Relaxed structures from a DFT study of interstitial H near the interface of Al2O3 on Si(001)

They can include metastable forms and reference structures, such as a clean host or a free molecule. Learned potentials proposed many of the starting structures, and made any amorphous part.

A periodic cell (Al54H5O93Si104, charge -1), relaxed in HSE06:
256
Lattice="10.8885 0 0 0 10.8885 0 0.0498 0.3116 31.9149" pbc="T T T"
O 9.589 1.708 0.107
O 1.375 4.234 0.118
O 3.961 7.143 0.161
Si 0.164 5.293 0.547
Si 5.051 5.98 0.547
Si 5.979 10.444 0.498
Si 10.614 0.53 0.665
Si 8.309 2.645 0.684
Si 2.502 3.197 0.741
Si 7.707 8.786 0.685
Si 2.955 8.295 0.755
Si 1.319 6.969 1.83
Si 6.796 1.355 1.889
Si 6.754 7.007 1.874
Si 9.475 9.736 1.891
Si 1.368 1.57 1.994
Si 9.528 4.205 1.968
Si 4.066 4.367 1.987
Si 4.268 9.712 2.008
Si 5.458 2.863 3.181
Si 8.153 5.631 3.211
Si 10.877 8.339 3.192
Si 2.797 0.181 3.251
Si 2.668 5.679 3.323
Si 8.171 0.156 3.361
Si 10.867 2.885 3.377
Si 5.495 8.305 3.392
Si 4.106 1.563 4.624
Si 6.813 4.234 4.569
Si 9.518 6.992 4.593
Si 1.384 9.689 4.566
Si 9.526 1.518 4.707
Si 1.361 4.271 4.677
Si 4.067 6.979 4.685
Si 6.85 9.665 4.724
Si 0.04 0.142 5.978
Si 5.458 0.183 6
Si 2.739 2.897 5.999
Si 8.158 2.909 5.998
Si 5.455 5.582 5.965
Si 10.878 5.639 5.99
Si 8.21 8.31 6.04
Si 2.716 8.355 5.996
Si 1.383 1.511 7.348
Si 4.11 4.244 7.346
Si 6.818 6.936 7.35
Si 6.822 1.535 7.369
Si 9.534 4.26 7.352
Si 1.372 6.982 7.357
Si 4.089 9.699 7.352
Si 9.584 9.686 7.359
Si 2.734 0.153 8.717
Si 8.214 0.162 8.7
Si 5.458 2.899 8.713
Si 10.898 2.875 8.696
Si 2.755 5.607 8.693
Si 8.186 5.602 8.722
Si 0.034 8.34 8.724
Si 5.461 8.321 8.694
Si 4.105 1.518 10.043
Si 1.388 4.237 10.036
Si 6.853 9.675 10.043
Si 9.556 1.515 10.096
Si 6.835 4.237 10.077
Si 4.12 6.95 10.074
Si 9.551 6.988 10.057
Si 1.382 9.684 10.102
Si 5.511 0.184 11.366
Si 2.732 2.854 11.389
Si 8.165 2.864 11.445
Si 0.033 5.619 11.371
Si 5.524 5.62 11.445
Si 2.751 8.3 11.426
Si 8.2 8.326 11.44
Si 0.019 0.147 11.479
Si 4.156 4.177 12.692
Si 9.535 4.291 12.708
Si 4.179 9.688 12.673
Si 1.399 1.52 12.813
Si 6.822 1.485 12.837
Si 1.376 6.932 12.781
Si 6.899 6.966 12.856
Si 9.516 9.681 12.851
Si 2.817 5.516 14.004
Si 10.837 2.94 14.055
Si 5.526 8.422 14.099
Si 2.856 10.993 14.059
Si 5.445 2.864 14.166
Si 8.271 5.568 14.225
Si 10.876 8.273 14.162
Si 8.146 0.146 14.267
Si 4.155 6.961 15.251
Si 1.442 4.18 15.357
Si 1.444 9.667 15.357
Si 9.499 1.649 15.509
Si 6.835 4.186 15.535
Si 4.107 1.468 15.556
Si 9.606 6.93 15.675
Si 6.771 9.68 15.708
Si 0.464 0.597 16.396
Si 2.159 2.271 16.561
Si 5.7 5.899 16.637
Si 2.68 8.126 16.604
Si 0.527 5.792 16.755
Si 7.966 2.712 17.04
Si 7.989 8.095 17.005
Si 5.608 0.428 17.089
O 1.571 7.013 17.125
O 6.864 6.907 17.253
O 6.984 1.367 17.498
H 0.148 0.301 17.819
H 4.923 5.359 17.767
O 3.607 8.691 17.782
O 2.197 2.336 18.219
O 0.468 5.023 18.197
O 8.552 8.743 18.361
O 8.317 3.326 18.463
O 5.207 0.368 18.716
Al 1.636 0.832 19.29
Al 1.078 3.603 19.253
O 1.511 10.013 19.264
Al 7.05 0.859 19.409
Al 3.76 8.234 19.438
O 8.806 0.579 19.6
O 2.516 4.637 19.612
O 5.454 7.578 19.59
O 0.363 2.024 19.674
O 5.411 4.679 19.814
O 7.938 5.576 19.848
Al 1.186 6.017 19.759
Al 8.67 9.598 19.916
Al 6.275 6.116 20.043
O 2.271 7.447 19.975
O 10.717 7.175 20.075
Al 7.681 3.74 20.154
O 6.613 2.275 20.299
Al 0.883 8.755 20.339
O 6.929 10.119 20.264
Al 4.467 11.077 20.407
O 2.923 1.034 20.498
Al 9.859 1.562 20.63
Al 3.922 4.395 20.596
O 0.284 4.65 20.561
Al 9.154 6.584 20.69
O 4.309 9.379 20.665
O 10.196 9.593 20.783
Al 6.045 8.685 20.951
O 8.109 8.066 21.053
O 9.105 3.089 21.157
O 4.174 2.997 21.636
O 6.134 6.583 21.774
O 5.281 0.699 21.895
O 10.658 0.885 22.025
O 6.973 4.019 22.045
O 3.443 5.463 22.019
Al 2.837 1.886 22.057
Al 5.894 2.465 22.068
O 1.409 9.17 22.091
Al 10.488 4.4 22.153
O 9.126 5.647 22.209
O 1.575 3.108 22.367
Al 10.671 9.991 22.498
O 6.233 9.111 22.706
Al 4.696 6.435 22.757
O 7.411 1.63 22.887
Al 8.242 8.383 22.858
Al 6.707 10.894 22.909
Al 8.373 3.079 22.982
Al 2.215 4.619 23.003
O 0.761 5.58 23.05
Al 7.268 5.527 23.095
O 10.034 8.254 23.145
O 4.008 7.93 23.242
O 8.381 10.147 23.216
O 2.195 0.856 23.308
O 10.123 3.114 23.429
Al 2.455 8.738 23.399
Al 0.451 1.731 23.526
O 7.669 7.101 23.915
O 5.356 2.71 23.971
O 5.533 5.526 23.972
Al 0.048 6.96 23.958
O 10.762 10.771 24.22
O 8.033 4.331 24.293
Al 5.012 9.157 24.253
O 3.031 4.13 24.467
O 5.761 10.804 24.47
O 1.493 7.828 24.573
Al 4.808 4.174 24.725
O 3.247 9.739 24.679
Al 9.175 10.311 24.811
Al 2.241 0.419 25.07
Al 5.19 1.41 25.124
O 1.115 2.011 25.282
O 10.311 6.111 25.353
Al 8.923 5.019 25.629
Al 7.431 7.612 25.616
O 5.75 8.266 25.605
O 3.532 1.543 25.651
O 8.701 8.837 25.656
Al 2.391 3.104 25.859
O 8.413 0.303 26.114
Al 2.028 8.426 26.203
H 8.728 2.492 26.439
O 7.725 6.045 26.423
O 1.508 10.219 26.423
O 4.575 4.356 26.489
O 5.974 2.029 26.588
O 1.878 4.865 26.669
O 3.504 7.437 26.73
O 9.897 4.393 26.987
Al 0.285 5.775 26.988
Al 3.467 5.708 27.058
Al 7.535 1.434 27.176
O 0.823 7.545 27.194
Al 8.234 9.736 27.271
Al 5.258 8.127 27.401
O 7.263 8.263 27.613
O 2.854 2.861 27.675
Al 4.841 2.872 27.713
Al 0.428 10.873 27.693
Al 9.491 2.947 27.907
O 9.964 9.73 27.892
Al 7.644 6.565 28.146
O 10.625 1.541 28.231
O 5.68 6.549 28.246
O 7.114 10.876 28.19
O 4.746 9.435 28.367
O 9.449 6.895 28.523
Al 10.637 8.159 28.48
O 7.886 2.477 28.574
Al 1.938 4.234 28.708
O 4.5 1.353 28.785
O 0.591 5.336 28.766
O 3.358 5.301 28.82
Al 2.776 1.551 28.909
O 1.791 10.99 28.939
O 5.599 3.813 29.033
Al 5.554 10.763 29.089
O 7.973 5.217 29.286
Al 5.013 5.442 29.421
O 9.948 3.51 29.628
Al 9.843 5.381 29.593
Al 7.263 3.664 29.683
O 1.715 2.743 29.785
O 0.502 8.669 29.898
Al 0.05 2.108 29.972
Al 1.338 10.025 30.389
O 5.723 10.907 30.841
O 0.335 0.565 31.008
O 5.489 5.665 31.043
O 10.224 5.982 31.191
H 8.175 8.702 31.225
O 7.474 3.407 31.359
H 3.334 2.859 31.573
O 2.496 9.672 31.576

A periodic cell (Al54H5O93Si104, charge -1), relaxed in HSE06:
256
Lattice="10.8885 0 0 0 10.8885 0 0.0498 0.3116 31.9149" pbc="T T T"
O 9.704 1.671 0.018
O 1.395 4.223 0.114
O 3.995 7.102 0.147
Si 5.08 5.941 0.542
Si 5.998 10.422 0.502
Si 8.36 2.583 0.574
Si 0.206 5.299 0.568
Si 10.693 0.466 0.678
Si 2.519 3.178 0.732
Si 2.989 8.272 0.697
Si 7.726 8.763 0.68
Si 1.362 6.967 1.828
Si 6.847 1.339 1.851
Si 9.534 4.17 1.911
Si 6.772 6.984 1.868
Si 9.492 9.712 1.892
Si 1.395 1.558 2.009
Si 4.088 4.341 1.982
Si 4.274 9.687 1.988
Si 2.822 0.16 3.249
Si 5.495 2.841 3.158
Si 8.174 5.597 3.186
Si 0.014 8.321 3.189
Si 2.695 5.663 3.318
Si 8.193 0.142 3.353
Si 10.867 2.87 3.358
Si 5.505 8.286 3.378
Si 4.137 1.545 4.609
Si 6.831 4.217 4.559
Si 9.535 6.965 4.575
Si 1.4 9.676 4.565
Si 9.54 1.505 4.702
Si 1.367 4.259 4.659
Si 4.085 6.964 4.684
Si 6.859 9.652 4.708
Si 0.054 0.13 5.974
Si 5.474 0.167 5.996
Si 2.753 2.882 5.977
Si 8.17 2.895 5.994
Si 5.472 5.566 5.958
Si 10.891 5.624 5.983
Si 2.729 8.34 5.993
Si 8.222 8.291 6.019
Si 1.397 1.503 7.339
Si 4.116 4.232 7.334
Si 9.543 4.25 7.346
Si 6.83 6.925 7.342
Si 4.098 9.689 7.348
Si 9.589 9.672 7.347
Si 6.831 1.524 7.365
Si 1.38 6.972 7.352
Si 2.74 0.144 8.714
Si 8.221 0.15 8.694
Si 0.017 2.866 8.689
Si 5.461 2.888 8.707
Si 2.762 5.597 8.686
Si 8.193 5.593 8.719
Si 0.039 8.331 8.719
Si 5.469 8.309 8.688
Si 4.106 1.512 10.042
Si 1.389 4.233 10.03
Si 6.855 9.668 10.038
Si 9.559 1.509 10.09
Si 6.836 4.231 10.073
Si 4.123 6.943 10.069
Si 9.553 6.983 10.056
Si 1.383 9.678 10.099
Si 5.51 0.176 11.363
Si 2.728 2.85 11.386
Si 8.166 2.858 11.443
Si 0.035 5.615 11.37
Si 5.522 5.614 11.442
Si 2.751 8.294 11.424
Si 8.198 8.321 11.438
Si 0.017 0.142 11.476
Si 4.146 4.177 12.69
Si 9.535 4.29 12.708
Si 4.176 9.685 12.674
Si 1.392 1.52 12.811
Si 6.817 1.482 12.835
Si 1.372 6.93 12.784
Si 9.509 9.682 12.849
Si 6.893 6.965 12.853
Si 2.811 5.514 14.012
Si 10.833 2.938 14.061
Si 5.519 8.419 14.104
Si 2.848 10.994 14.056
Si 5.43 2.858 14.159
Si 8.267 5.572 14.22
Si 10.869 8.278 14.161
Si 8.137 0.145 14.271
Si 4.142 6.966 15.262
Si 1.434 4.18 15.37
Si 1.43 9.679 15.357
Si 9.486 1.65 15.515
Si 6.818 4.19 15.514
Si 4.084 1.471 15.559
Si 9.59 6.945 15.675
Si 6.754 9.685 15.716
Si 0.447 0.601 16.415
Si 2.149 2.274 16.594
Si 5.691 5.897 16.636
Si 2.666 8.143 16.61
Si 0.513 5.81 16.745
Si 7.928 2.716 17.023
Si 7.97 8.105 17.021
Si 5.574 0.429 17.101
O 1.558 7.028 17.128
O 6.853 6.908 17.247
O 6.945 1.377 17.497
H 0.119 0.272 17.825
H 4.929 5.341 17.769
O 3.578 8.716 17.795
O 0.439 5.048 18.185
O 2.222 2.344 18.252
O 8.254 3.362 18.435
O 8.511 8.75 18.388
O 5.175 0.371 18.733
Al 1.617 0.872 19.334
Al 1.045 3.648 19.256
O 1.485 10.054 19.287
Al 7.006 0.876 19.416
Al 3.739 8.266 19.455
O 8.766 0.595 19.58
O 0.318 2.068 19.618
O 2.475 4.685 19.615
O 5.436 7.617 19.582
O 5.356 4.715 19.836
O 7.893 5.617 19.837
Al 1.153 6.064 19.756
Al 8.64 9.623 19.939
Al 6.23 6.147 20.044
O 2.243 7.491 19.998
Al 7.618 3.774 20.119
O 10.687 7.222 20.079
O 6.555 2.301 20.288
O 6.901 10.151 20.314
Al 4.433 0.202 20.442
Al 0.857 8.802 20.369
O 0.22 4.704 20.534
O 2.878 1.03 20.581
Al 9.816 1.61 20.578
Al 3.864 4.424 20.621
Al 9.117 6.62 20.676
O 4.291 9.392 20.701
O 10.166 9.624 20.812
Al 6.033 8.683 20.988
O 9.037 3.119 21.089
O 8.099 8.103 21.086
O 4.143 3.018 21.643
O 6.103 6.651 21.773
O 5.24 0.73 21.928
O 10.674 0.938 21.947
O 6.933 4.077 22.024
O 3.401 5.475 22.049
Al 2.82 1.918 22.125
Al 5.857 2.509 22.065
Al 10.466 4.476 22.136
O 1.389 9.243 22.127
O 9.089 5.694 22.205
O 1.555 3.168 22.28
Al 10.638 10.069 22.52
O 6.253 9.152 22.733
Al 4.668 6.437 22.765
O 7.394 1.678 22.851
Al 8.321 3.146 22.905
Al 8.264 8.446 22.896
Al 6.707 10.939 22.876
O 0.735 5.603 23.048
Al 2.188 4.62 23.076
Al 7.244 5.587 23.105
O 4.027 7.943 23.239
O 10.05 8.317 23.211
O 8.416 10.238 23.164
O 10.051 3.164 23.336
Al 0.42 1.848 23.402
Al 2.482 8.757 23.387
O 2.089 1.04 23.484
O 5.358 2.754 23.953
O 5.541 5.551 23.967
Al 0.06 6.986 23.968
O 7.687 7.158 23.953
Al 5.036 9.2 24.232
O 10.704 10.984 24.224
O 7.996 4.354 24.283
O 3.053 4.177 24.519
O 3.326 9.856 24.511
O 5.841 10.846 24.491
O 1.557 7.781 24.555
H 0.971 3.004 24.721
Al 4.804 4.206 24.743
Al 9.104 10.575 24.797
Al 5.147 1.436 25.066
Al 2.251 0.309 25.221
O 10.3 6.112 25.355
O 3.502 1.582 25.584
Al 8.886 5.059 25.595
O 5.724 8.297 25.621
O 8.548 9.113 25.605
Al 7.429 7.717 25.653
Al 2.189 2.948 25.867
O 8.532 0.661 26.16
Al 2.01 8.236 26.246
O 1.207 1.43 26.377
O 7.768 6.123 26.439
O 1.615 9.931 26.417
O 4.682 4.421 26.508
O 5.906 2.026 26.561
O 1.849 4.803 26.695
O 3.522 7.351 26.732
O 9.862 4.204 26.834
Al 3.449 5.621 27.028
Al 0.265 5.675 26.957
Al 7.374 1.397 27.212
O 0.802 7.403 27.205
Al 8.309 9.814 27.299
Al 5.222 8.107 27.393
Al 0.556 11.063 27.498
O 7.334 8.326 27.593
O 2.963 2.939 27.714
Al 4.819 2.916 27.698
O 10.056 9.795 27.76
Al 9.66 2.991 28.069
O 7.94 2.696 28.204
Al 7.671 6.637 28.17
O 7.114 10.893 28.226
O 5.748 6.609 28.308
Al 10.663 8.22 28.413
O 4.744 9.418 28.363
O 10.482 1.489 28.463
O 9.459 6.957 28.564
Al 1.953 4.224 28.718
O 0.504 5.213 28.721
O 4.509 1.348 28.785
O 3.365 5.325 28.827
Al 2.763 1.566 28.852
O 1.824 10.994 28.879
O 5.645 3.822 29.006
Al 5.503 10.748 29.111
O 8 5.274 29.309
Al 5.038 5.45 29.412
Al 7.326 3.691 29.573
Al 9.839 5.46 29.651
O 1.668 2.735 29.76
O 9.882 3.549 29.755
O 0.521 8.653 29.857
Al 10.891 2.093 30.132
Al 1.394 10.005 30.299
O 5.738 10.876 30.846
O 5.52 5.608 31.047
O 0.452 0.501 31.058
O 7.516 3.215 31.209
O 10.281 6.05 31.22
H 8.196 8.683 31.22
O 2.57 9.605 31.473
H 3.329 2.838 31.551
